Relaxed structures: I4/mmm Ba2PbO4(101) on R-3m BaTiF6(11-20)

2 cells of Ba2PbO4(101) on 2 of BaTiF6(11-20), with [11-1] along [0001]; the film is strained by +3.1% and −1.7% in the plane and +0.0% along its normal. The learned potential PET-MAD placed the film on the substrate, for up to three pairs of terminations. DFT then relaxed up to 6 Å on each side of the interface, with the rest of the substrate held and the rest of the film rigid, and the same atoms of each slab alone.

The interface (30 Ba, 60 F, 40 O, 10 Pb and 10 Ti atoms), relaxed in r2SCAN+rVV10:
150
Lattice="3.5257 6.2508 0 -6.2128 6.2508 0 0 0 53.76" pbc="T T F"
F 0.609 2.34 7.409
F -1.955 3.907 7.401
F -0.735 8.591 7.409
F -3.299 10.158 7.401
Ti -3.104 3.125 8.596
F -3.97 4.808 8.614
F 0.899 4.808 8.614
F -3.584 7.693 8.608
F 1.285 7.693 8.608
Ti -4.447 9.376 8.596
Ba -6.211 6.252 8.812
Ba -1.342 6.252 8.812
F 0.617 2.492 9.977
F -1.95 3.761 9.97
F -0.727 8.743 9.977
F -3.294 10.012 9.97
F -4.976 5.633 11.117
F -0.107 5.633 11.117
F -2.584 6.868 11.114
F 2.286 6.868 11.114
Ba -0.672 3.125 12.405
F -3.033 4.532 12.405
F 1.836 4.532 12.405
Ti -3.778 6.251 12.405
Ti 1.091 6.251 12.405
F -4.524 7.97 12.405
F 0.346 7.97 12.405
Ba -2.015 9.376 12.405
F -4.984 5.633 13.698
F -0.115 5.633 13.698
F -2.572 6.869 13.698
F 2.297 6.869 13.698
F 0.557 2.507 14.784
F -1.9 3.744 14.784
F -0.787 8.758 14.784
F -3.244 9.994 14.784
Ba 0 0 16.077
Ti -3.106 3.125 16.077
Ti 1.763 3.125 16.077
F -3.852 4.844 16.077
F 1.017 4.844 16.077
Ba -1.343 6.251 16.077
F -3.704 7.657 16.077
F 1.165 7.657 16.077
F 0.557 2.507 17.371
F -1.9 3.744 17.371
F -0.787 8.758 17.371
F -3.244 9.994 17.371
F -4.984 5.633 18.457
F -0.115 5.633 18.457
F -2.572 6.869 18.457
F 2.297 6.869 18.457
Ti -3.789 6.276 19.728
F -4.521 7.983 19.68
F 0.32 7.991 19.705
Ba -0.671 3.136 19.761
F -3.005 4.573 19.823
F 1.827 4.574 19.782
Ti 1.072 6.279 19.751
Ba -2.027 9.404 19.816
F -4.976 5.665 21.026
F -0.19 5.663 21.005
F -2.631 6.936 21.066
F 2.207 6.94 21.07
F 0.692 2.566 22.006
F -0.626 8.579 22.23
F -3.204 10.063 22.17
F -1.824 3.63 22.409
Ti 1.704 3.248 23.435
F 0.913 4.961 23.376
Ba -1.477 6.201 23.361
F -3.918 4.687 23.522
Ba -6.056 6.341 23.474
F -3.66 7.8 23.571
Ti 0.435 9.252 23.623
F 1.3 7.604 23.85
F 0.386 2.682 24.535
F -3.392 10.233 24.718
F -0.859 8.473 24.765
F -2.205 3.734 25.071
O -5.661 6.383 25.886
Ba 1.535 6.881 26.765
Ba -1.754 10.145 26.805
O -0.369 5.455 27.53
O -3.436 8.566 27.697
Pb -4.951 7.119 27.794
Pb -1.806 4.017 27.952
O -0.402 2.349 28.055
O -3.451 5.466 28.072
O 0.212 8.77 28.08
O -2.968 11.939 28.592
Ba 1.465 3.998 29.439
Ba -1.697 7.201 29.376
O -1.578 4.251 30.045
O -4.612 7.427 30.018
Ba -1.108 1.531 30.616
Ba -4.322 4.787 30.628
O 0.485 6.242 31.339
O -2.601 9.378 31.367
O 0.603 3.262 32.034
Pb -0.953 4.823 32.034
O -2.504 6.388 32.034
Pb -4.059 7.949 32.034
O -2.399 3.387 32.704
O -5.506 6.512 32.704
Ba 2.424 4.922 33.496
Ba -0.682 8.048 33.496
O -0.466 5.274 34.083
O -3.572 8.399 34.083
Ba -0.25 2.495 34.668
Ba -3.356 5.62 34.668
O 1.47 7.157 35.462
O -1.637 10.282 35.462
O 1.575 4.16 36.131
Pb 0.02 5.721 36.131
O -1.531 7.285 36.131
Pb -3.086 8.847 36.131
O -1.427 4.285 36.801
O -4.533 7.41 36.801
Ba 0.291 8.945 37.593
Ba -2.816 12.071 37.593
O 0.507 6.171 38.179
O -2.599 9.297 38.179
Ba 0.723 3.393 38.764
Ba -2.383 6.518 38.764
O -1.083 1.804 39.559
O -4.19 4.929 39.559
O 2.548 5.058 40.228
Pb 0.993 6.619 40.228
O -0.558 8.183 40.228
Pb -2.113 9.745 40.228
O -0.465 5.195 40.892
O -3.534 8.346 40.972
Ba -2.233 3.511 41.642
Ba -5.495 6.811 41.633
O -1.347 10.448 42.192
O 1.526 7.125 42.268
Ba 1.664 4.313 42.816
Ba -1.358 7.334 42.966
O -0.13 2.679 43.644
O 0.375 9.082 44.185
O -2.622 12.258 44.172
Pb -1.263 10.549 44.315
Pb 1.872 7.424 44.482
O 0.355 5.944 44.617
O -2.769 9.129 44.595
O -3.267 5.73 44.671
Ba -1.25 4.32 45.603
Ba -4.671 7.77 45.557
O -0.899 1.886 46.31

The strained slab of I4/mmm Ba2PbO4(101) alone (20 Ba, 40 O and 10 Pb atoms), relaxed in r2SCAN+rVV10:
70
Lattice="3.5257 6.2508 0 -6.2128 6.2508 0 0 0 33.6" pbc="T T F"
O -5.671 6.462 6.632
Ba 1.622 6.836 7.407
Ba -1.778 10.274 7.357
O -0.287 5.458 8.344
O -3.399 8.652 8.341
O 0.211 8.847 8.356
Pb -4.914 7.172 8.454
Pb -1.785 4.042 8.638
O -3.421 5.501 8.737
O -0.413 2.352 8.763
O -2.921 11.916 9.302
Ba -1.697 7.25 9.992
Ba 1.491 4.026 10.117
O -1.682 4.17 10.745
O -4.566 7.464 10.669
Ba -1.069 1.523 11.3
Ba -4.34 4.826 11.284
O 0.479 6.247 11.975
O -2.587 9.394 12.055
O 0.611 3.278 12.701
Pb -0.944 4.84 12.702
O -2.495 6.404 12.701
Pb -4.05 7.965 12.702
O -2.391 3.403 13.372
O -5.497 6.528 13.372
Ba 2.433 4.938 14.164
Ba -0.673 8.064 14.164
O -0.457 5.29 14.75
O -3.564 8.415 14.75
Ba -0.241 2.511 15.335
Ba -3.348 5.637 15.335
O 1.478 7.173 16.13
O -1.628 10.299 16.13
O 1.584 4.176 16.798
Pb 0.029 5.737 16.799
O -1.522 7.302 16.798
Pb -3.078 8.863 16.799
O -1.418 4.301 17.468
O -4.524 7.426 17.468
Ba 0.299 8.962 18.261
Ba -2.807 12.087 18.261
O 0.516 6.188 18.847
O -2.591 9.313 18.847
Ba 0.732 3.409 19.432
Ba -2.375 6.535 19.432
O -1.075 1.82 20.227
O -4.181 4.946 20.227
O 2.557 5.074 20.895
Pb 1.002 6.635 20.895
O -0.55 8.2 20.895
Pb -2.105 9.761 20.895
O -0.457 5.211 21.56
O -3.526 8.362 21.64
Ba -2.225 3.527 22.31
Ba -5.487 6.827 22.3
O 1.534 7.142 22.935
O -1.339 10.464 22.86
Ba 1.672 4.329 23.484
Ba -1.349 7.35 23.634
O -0.122 2.696 24.312
O -2.614 12.274 24.84
O 0.384 9.098 24.853
Pb -1.254 10.565 24.983
Pb 1.88 7.44 25.15
O -3.259 5.746 25.339
O 0.364 5.96 25.284
O -2.76 9.146 25.262
Ba -4.663 7.786 26.224
Ba -1.242 4.337 26.271
O -0.89 1.902 26.977
